Relaxed structures from a DFT study of the reaction O-Hf(C5H5)(NMe2)2* + OH → O-Hf(C5H5)(NMe2)(OH)* + NMe2 (ligand's substitution by a radical; following O-H* + HfCp(NMe2)3 → O-Hf(C5H5)(NMe2)2* + HNMe2; the grafted Hf is bonded to one O of the surface) on α-cristobalite SiO2(101) with 4.9 single silanols per nm²

They can include metastable forms and reference structures, such as a clean host or a free molecule. Learned potentials proposed many of the starting structures, and made any amorphous part.

A slab (C7H27HfNO65Si32), relaxed in r2SCAN+rVV10 with the first 40 atoms held:
133
Lattice="12.8567 0 0 -2.0524 12.6918 0 0 0 25" pbc="T T F"
H 7.08 2.814 6
H 3.353 5.987 6
H -0.375 9.16 6
H 8.755 12.333 6
H 1.73 0.184 6.474
H 10.859 3.357 6.474
H 7.132 6.53 6.474
H 3.405 9.703 6.474
O 5.86 1.102 7.332
O 2.133 4.275 7.332
O 11.262 7.448 7.332
O 7.535 10.621 7.332
Si 6.589 2.542 7.355
Si 2.862 5.715 7.355
Si -0.866 8.888 7.355
Si 8.264 12.061 7.355
Si 2.254 0.294 7.843
O 9.266 0.518 7.774
Si 11.383 3.467 7.843
O 5.539 3.691 7.774
Si 7.656 6.64 7.843
O 1.812 6.864 7.774
Si 3.929 9.813 7.843
O 10.942 10.037 7.774
O 0 2.816 7.898
O 9.129 5.989 7.898
O 5.402 9.162 7.898
O 1.675 12.335 7.898
Si 5.232 0.017 8.345
O 2.383 1.84 8.29
Si 1.505 3.19 8.345
O 11.512 5.013 8.29
Si 10.634 6.363 8.345
O 7.785 8.186 8.29
Si 6.907 9.536 8.345
O 4.058 11.358 8.29
O 7.806 2.577 8.414
O 4.078 5.75 8.414
O 0.351 8.923 8.414
O 9.48 12.096 8.414
Si 10.773 11.237 8.847
Si 9.11 1.72 8.852
O 10.408 2.679 8.863
Si 5.378 4.891 8.85
O 6.679 5.848 8.864
Si 1.651 8.064 8.853
O 2.952 9.022 8.865
O -0.775 12.186 8.868
O 5.242 0.642 9.838
O 1.534 3.833 9.822
O 10.683 7.013 9.818
O 6.905 10.185 9.826
O 5.197 4.298 10.341
O 1.476 7.468 10.346
O 10.501 10.659 10.329
O 8.958 1.15 10.356
O 0.159 2.112 11.247
O 9.245 5.319 11.2
Si 4.61 0.395 11.304
Si 0.897 3.556 11.271
Si 10.02 6.739 11.254
O 5.501 8.512 11.263
Si 6.283 9.93 11.292
O 1.765 11.675 11.275
O -0.151 4.734 11.626
O 8.988 7.927 11.601
O 3.606 1.604 11.683
O 5.272 11.118 11.703
Si 11.065 10.805 11.835
Si 9.454 1.363 11.885
Si 5.707 4.514 11.863
Si 1.962 7.67 11.878
O -0.327 10.141 11.903
O 10.924 0.745 12.143
O 7.182 3.898 12.089
O 3.437 7.065 12.128
O 5.833 6.082 12.215
O 9.578 2.929 12.264
Si 8.721 4.292 12.345
O 2.058 9.233 12.261
Si 1.171 10.586 12.321
O -1.633 12.357 12.26
O 5.785 0.398 12.416
Si 12.484 1.07 12.377
O 2.063 3.607 12.385
O 11.178 6.75 12.385
Si 4.985 7.446 12.372
O 7.478 9.935 12.382
Si -0.362 5.884 12.748
O 8.393 0.607 12.832
Si 3.387 2.768 12.796
O 4.675 3.748 12.84
O 0.917 6.871 12.828
Si 8.774 9.048 12.75
O 10.065 10.023 12.843
Si 5.084 12.285 12.815
O -0.108 1.725 13.849
O 8.918 5.01 13.8
O 1.213 11.194 13.799
O 5.189 8.068 13.859
H 0.821 1.766 14.122
H 6.1 8.212 14.148
H 9.813 4.957 14.163
O -0.712 5.198 14.186
H 8.684 7.387 14.243
O 8.435 8.316 14.166
O 3.027 2.17 14.254
O 4.955 11.744 14.334
H -0.308 4.345 14.375
H 4.326 11.048 14.603
H 3.721 1.706 14.783
H 1.81 8.806 15.089
H -1.523 12.098 15.226
H 5.577 0.551 15.251
H 3.453 8.261 15.413
O 4.699 0.606 15.654
Hf 1.6 11.614 15.662
C 2.625 8.848 15.82
N 3.034 10.231 16.062
C -0.877 11.926 16.074
H -0.844 9.705 16.219
C -0.515 10.663 16.598
H 1.785 1.293 16.67
H 2.275 8.367 16.744
C 1.831 0.227 16.837
H 4.963 9.751 16.767
C 4.073 10.314 17.074
H 4.373 11.352 17.23
C 0.362 10.874 17.693
C 0.544 12.271 17.838
H 3.736 9.9 18.035
H 0.812 10.106 18.304
H 3.227 0.067 18.566

A slab (C7H27HfNO65Si32), relaxed in r2SCAN+rVV10 with the first 40 atoms held:
133
Lattice="12.8567 0 0 -2.0524 12.6918 0 0 0 25" pbc="T T F"
H 7.08 2.814 6
H 3.353 5.987 6
H -0.375 9.16 6
H 8.755 12.333 6
H 1.73 0.184 6.474
H 10.859 3.357 6.474
H 7.132 6.53 6.474
H 3.405 9.703 6.474
O 5.86 1.102 7.332
O 2.133 4.275 7.332
O 11.262 7.448 7.332
O 7.535 10.621 7.332
Si 6.589 2.542 7.355
Si 2.862 5.715 7.355
Si -0.866 8.888 7.355
Si 8.264 12.061 7.355
Si 2.254 0.294 7.843
O 9.266 0.518 7.774
Si 11.383 3.467 7.843
O 5.539 3.691 7.774
Si 7.656 6.64 7.843
O 1.812 6.864 7.774
Si 3.929 9.813 7.843
O 10.942 10.037 7.774
O 0 2.816 7.898
O 9.129 5.989 7.898
O 5.402 9.162 7.898
O 1.675 12.335 7.898
Si 5.232 0.017 8.345
O 2.383 1.84 8.29
Si 1.505 3.19 8.345
O 11.512 5.013 8.29
Si 10.634 6.363 8.345
O 7.785 8.186 8.29
Si 6.907 9.536 8.345
O 4.058 11.358 8.29
O 7.806 2.577 8.414
O 4.078 5.75 8.414
O 0.351 8.923 8.414
O 9.48 12.096 8.414
Si 9.102 1.719 8.848
Si 5.382 4.896 8.846
Si 10.774 11.24 8.848
O 10.409 2.67 8.865
O 6.681 5.852 8.863
Si 1.649 8.065 8.859
O 2.953 9.018 8.864
O -0.773 12.187 8.867
O 1.553 3.784 9.848
O 10.679 7.011 9.82
O 6.95 10.18 9.819
O 5.245 0.609 9.852
O 8.859 1.15 10.335
O 5.218 4.327 10.348
O 10.517 10.678 10.339
O 1.457 7.501 10.364
O 9.299 5.273 11.204
O 5.472 8.51 11.198
Si 4.636 0.364 11.329
O 0.139 2.085 11.274
Si 0.913 3.503 11.301
Si 10.036 6.712 11.262
Si 6.276 9.915 11.252
O 1.772 11.657 11.339
O -0.113 4.708 11.633
O 8.976 7.874 11.623
O 5.268 11.122 11.596
O 3.652 1.597 11.692
Si 9.416 1.314 11.844
O 10.878 0.648 11.94
Si 5.736 4.558 11.863
Si 1.939 7.679 11.903
Si 11.045 10.815 11.858
O -0.343 10.163 11.961
O 7.201 3.934 12.103
O 3.423 7.077 12.108
O 5.837 6.124 12.244
O 9.572 2.869 12.258
Si 4.964 7.478 12.345
O 2.023 9.228 12.344
O -1.684 12.352 12.348
O 5.809 0.374 12.444
Si 12.383 1.05 12.372
O 2.066 3.523 12.444
Si 8.759 4.258 12.354
O 11.203 6.734 12.383
O 7.436 9.888 12.378
Si 1.156 10.597 12.407
Si 8.742 9.016 12.746
O 8.395 0.556 12.835
Si 3.449 2.764 12.791
O 4.689 3.793 12.822
Si -0.351 5.846 12.758
O 0.919 6.845 12.85
O 10.025 9.999 12.822
Si 5.098 12.218 12.781
O 12.44 1.761 13.821
O 8.981 4.96 13.81
O 5.155 8.186 13.805
O 1.178 11.232 13.876
H 9.885 4.921 14.154
O -0.714 5.129 14.176
H 6.058 8.187 14.152
O 8.398 8.322 14.179
H 4.847 10.526 14.202
O 4.987 11.48 14.215
O 3.284 2.156 14.3
H -0.414 4.219 14.291
H 8.739 7.434 14.333
H 0.086 1.277 14.526
H -1.003 8.959 14.463
H 4.049 1.715 14.688
H 1.899 1.319 15.113
O 1.302 0.616 15.439
C -0.946 9.451 15.423
H 10.111 10.759 15.419
Hf 0.316 11.647 15.602
C 10.993 10.399 15.927
H 3.056 10.798 16.03
H 0.938 8.632 16.283
C 0.081 9.283 16.383
H 3.951 12.134 16.734
N 1.852 12.4 16.684
C 3.026 11.553 16.822
C -1.409 10.815 17.202
C -0.209 10.121 17.489
H 2.931 1.314 17.621
C 3.822 0.695 17.742
H 4.701 1.354 17.736
H 3.039 11.03 17.791
H 10.973 11.552 17.832
H 0.385 10.219 18.386
H 3.779 0.225 18.737

A slab (C7H27HfNO65Si32), relaxed in r2SCAN+rVV10 with the first 40 atoms held:
133
Lattice="12.8567 0 0 -2.0524 12.6918 0 0 0 27.5" pbc="T T F"
H 7.08 2.814 6
H 3.353 5.987 6
H -0.375 9.16 6
H 8.755 12.333 6
H 1.73 0.184 6.474
H 10.859 3.357 6.474
H 7.132 6.53 6.474
H 3.405 9.703 6.474
O 5.86 1.102 7.332
O 2.133 4.275 7.332
O 11.262 7.448 7.332
O 7.535 10.621 7.332
Si 6.589 2.542 7.355
Si 2.862 5.715 7.355
Si -0.866 8.888 7.355
Si 8.264 12.061 7.355
Si 2.254 0.294 7.843
O 9.266 0.518 7.774
Si 11.383 3.467 7.843
O 5.539 3.691 7.774
Si 7.656 6.64 7.843
O 1.812 6.864 7.774
Si 3.929 9.813 7.843
O 10.942 10.037 7.774
O 0 2.816 7.898
O 9.129 5.989 7.898
O 5.402 9.162 7.898
O 1.675 12.335 7.898
Si 5.232 0.017 8.345
O 2.383 1.84 8.29
Si 1.505 3.19 8.345
O 11.512 5.013 8.29
Si 10.634 6.363 8.345
O 7.785 8.186 8.29
Si 6.907 9.536 8.345
O 4.058 11.358 8.29
O 7.806 2.577 8.414
O 4.078 5.75 8.414
O 0.351 8.923 8.414
O 9.48 12.096 8.414
Si 10.773 11.237 8.847
Si 9.109 1.72 8.852
O 10.408 2.679 8.863
Si 5.378 4.891 8.85
O 6.679 5.848 8.864
Si 1.651 8.064 8.853
O 2.951 9.022 8.864
O -0.775 12.186 8.867
O 5.242 0.642 9.838
O 1.534 3.832 9.822
O 10.683 7.013 9.818
O 6.905 10.185 9.826
O 5.197 4.298 10.341
O 1.476 7.468 10.346
O 10.501 10.659 10.329
O 8.958 1.149 10.356
O 0.158 2.112 11.247
O 9.245 5.319 11.2
Si 4.609 0.395 11.304
Si 0.897 3.555 11.271
Si 10.02 6.739 11.255
O 5.501 8.513 11.262
Si 6.283 9.93 11.292
O 1.764 11.675 11.274
O -0.151 4.735 11.626
O 8.987 7.927 11.601
O 3.606 1.604 11.683
O 5.271 11.118 11.703
Si 11.065 10.805 11.835
Si 9.454 1.363 11.885
Si 5.707 4.514 11.863
Si 1.961 7.67 11.878
O -0.327 10.141 11.903
O 10.923 0.745 12.144
O 7.181 3.898 12.089
O 3.436 7.066 12.128
O 5.833 6.082 12.215
O 9.577 2.929 12.263
Si 8.72 4.292 12.345
O 2.057 9.234 12.261
Si 1.171 10.587 12.321
O -1.634 12.358 12.26
O 5.785 0.398 12.416
Si 12.484 1.07 12.377
O 2.062 3.606 12.386
O 11.178 6.75 12.385
Si 4.984 7.446 12.372
O 7.478 9.935 12.382
Si -0.362 5.884 12.748
O 8.392 0.607 12.832
Si 3.387 2.768 12.796
O 4.674 3.748 12.84
O 0.916 6.872 12.828
Si 8.773 9.048 12.751
O 10.064 10.023 12.843
Si 5.083 12.284 12.815
O -0.109 1.725 13.849
O 8.918 5.01 13.8
O 1.213 11.196 13.798
O 5.189 8.068 13.859
H 0.82 1.766 14.122
H 6.1 8.213 14.148
H 9.813 4.957 14.162
O -0.712 5.197 14.186
H 8.683 7.387 14.243
O 8.434 8.316 14.166
O 3.028 2.169 14.254
O 4.955 11.743 14.333
H -0.309 4.344 14.374
H 4.325 11.046 14.6
H 3.723 1.706 14.782
H 1.806 8.805 15.088
H -1.523 12.096 15.226
H 5.579 0.549 15.252
H 3.448 8.257 15.411
O 4.7 0.605 15.653
Hf 1.6 11.613 15.661
C 2.622 8.846 15.818
N 3.033 10.228 16.06
C -0.877 11.925 16.075
H -0.843 9.703 16.22
C -0.514 10.661 16.598
H 1.786 1.292 16.67
H 2.271 8.367 16.743
C 1.833 0.226 16.837
H 4.964 9.748 16.76
C 4.074 10.31 17.071
H 4.373 11.348 17.229
C 0.364 10.873 17.693
C 0.545 12.269 17.837
H 3.739 9.893 18.032
H 0.814 10.105 18.304
H 3.229 0.066 18.565

A slab (C7H27HfNO65Si32), relaxed in r2SCAN+rVV10 with the first 40 atoms held:
133
Lattice="12.8567 0 0 -2.0524 12.6918 0 0 0 27.5" pbc="T T F"
H 7.08 2.814 6
H 3.353 5.987 6
H -0.375 9.16 6
H 8.755 12.333 6
H 1.73 0.184 6.474
H 10.859 3.357 6.474
H 7.132 6.53 6.474
H 3.405 9.703 6.474
O 5.86 1.102 7.332
O 2.133 4.275 7.332
O 11.262 7.448 7.332
O 7.535 10.621 7.332
Si 6.589 2.542 7.355
Si 2.862 5.715 7.355
Si -0.866 8.888 7.355
Si 8.264 12.061 7.355
Si 2.254 0.294 7.843
O 9.266 0.518 7.774
Si 11.383 3.467 7.843
O 5.539 3.691 7.774
Si 7.656 6.64 7.843
O 1.812 6.864 7.774
Si 3.929 9.813 7.843
O 10.942 10.037 7.774
O 0 2.816 7.898
O 9.129 5.989 7.898
O 5.402 9.162 7.898
O 1.675 12.335 7.898
Si 5.232 0.017 8.345
O 2.383 1.84 8.29
Si 1.505 3.19 8.345
O 11.512 5.013 8.29
Si 10.634 6.363 8.345
O 7.785 8.186 8.29
Si 6.907 9.536 8.345
O 4.058 11.358 8.29
O 7.806 2.577 8.414
O 4.078 5.75 8.414
O 0.351 8.923 8.414
O 9.48 12.096 8.414
Si 9.102 1.719 8.848
Si 5.382 4.896 8.846
Si 10.774 11.24 8.848
O 10.409 2.67 8.865
O 6.681 5.852 8.863
Si 1.649 8.065 8.859
O 2.953 9.018 8.864
O -0.773 12.187 8.867
O 1.553 3.784 9.848
O 10.68 7.011 9.82
O 6.95 10.18 9.819
O 5.245 0.609 9.852
O 8.859 1.15 10.335
O 5.218 4.327 10.348
O 10.517 10.678 10.339
O 1.457 7.501 10.364
O 9.299 5.273 11.204
O 5.472 8.51 11.198
Si 4.636 0.364 11.329
O 0.139 2.085 11.274
Si 0.913 3.503 11.301
Si 10.036 6.712 11.262
Si 6.276 9.915 11.252
O 1.772 11.657 11.339
O -0.113 4.708 11.633
O 8.976 7.874 11.623
O 5.268 11.122 11.596
O 3.652 1.597 11.692
Si 9.416 1.314 11.844
O 10.878 0.648 11.94
Si 5.736 4.558 11.863
Si 1.939 7.679 11.903
Si 11.045 10.815 11.858
O -0.343 10.163 11.961
O 7.201 3.934 12.103
O 3.423 7.077 12.108
O 5.837 6.124 12.244
O 9.572 2.869 12.258
Si 4.964 7.478 12.345
O 2.023 9.228 12.344
O -1.684 12.352 12.348
O 5.809 0.374 12.444
Si 12.384 1.05 12.372
O 2.066 3.523 12.444
Si 8.759 4.258 12.354
O 11.203 6.734 12.383
O 7.436 9.888 12.378
Si 1.156 10.597 12.407
Si 8.743 9.016 12.746
O 8.395 0.556 12.835
Si 3.449 2.764 12.791
O 4.689 3.794 12.822
Si -0.35 5.846 12.758
O 0.919 6.845 12.85
O 10.025 9.999 12.822
Si 5.098 12.218 12.781
O 12.44 1.761 13.821
O 8.981 4.96 13.81
O 5.155 8.186 13.805
O 1.178 11.232 13.876
H 9.885 4.921 14.154
O -0.714 5.129 14.176
H 6.058 8.187 14.152
O 8.398 8.322 14.179
H 4.847 10.526 14.202
O 4.987 11.48 14.215
O 3.284 2.156 14.3
H -0.414 4.218 14.291
H 8.739 7.434 14.333
H 0.086 1.278 14.526
H -1.003 8.959 14.463
H 4.049 1.715 14.688
H 1.899 1.32 15.113
O 1.302 0.616 15.438
C -0.946 9.451 15.423
H 10.111 10.759 15.418
Hf 0.317 11.647 15.602
C 10.993 10.4 15.926
H 3.056 10.798 16.03
H 0.938 8.633 16.284
C 0.081 9.283 16.384
H 3.951 12.134 16.734
N 1.853 12.4 16.684
C 3.026 11.553 16.822
C -1.41 10.815 17.202
C -0.21 10.122 17.49
H 2.932 1.315 17.62
C 3.822 0.695 17.742
H 4.701 1.354 17.736
H 3.039 11.031 17.792
H 10.972 11.553 17.831
H 0.385 10.22 18.386
H 3.779 0.225 18.737
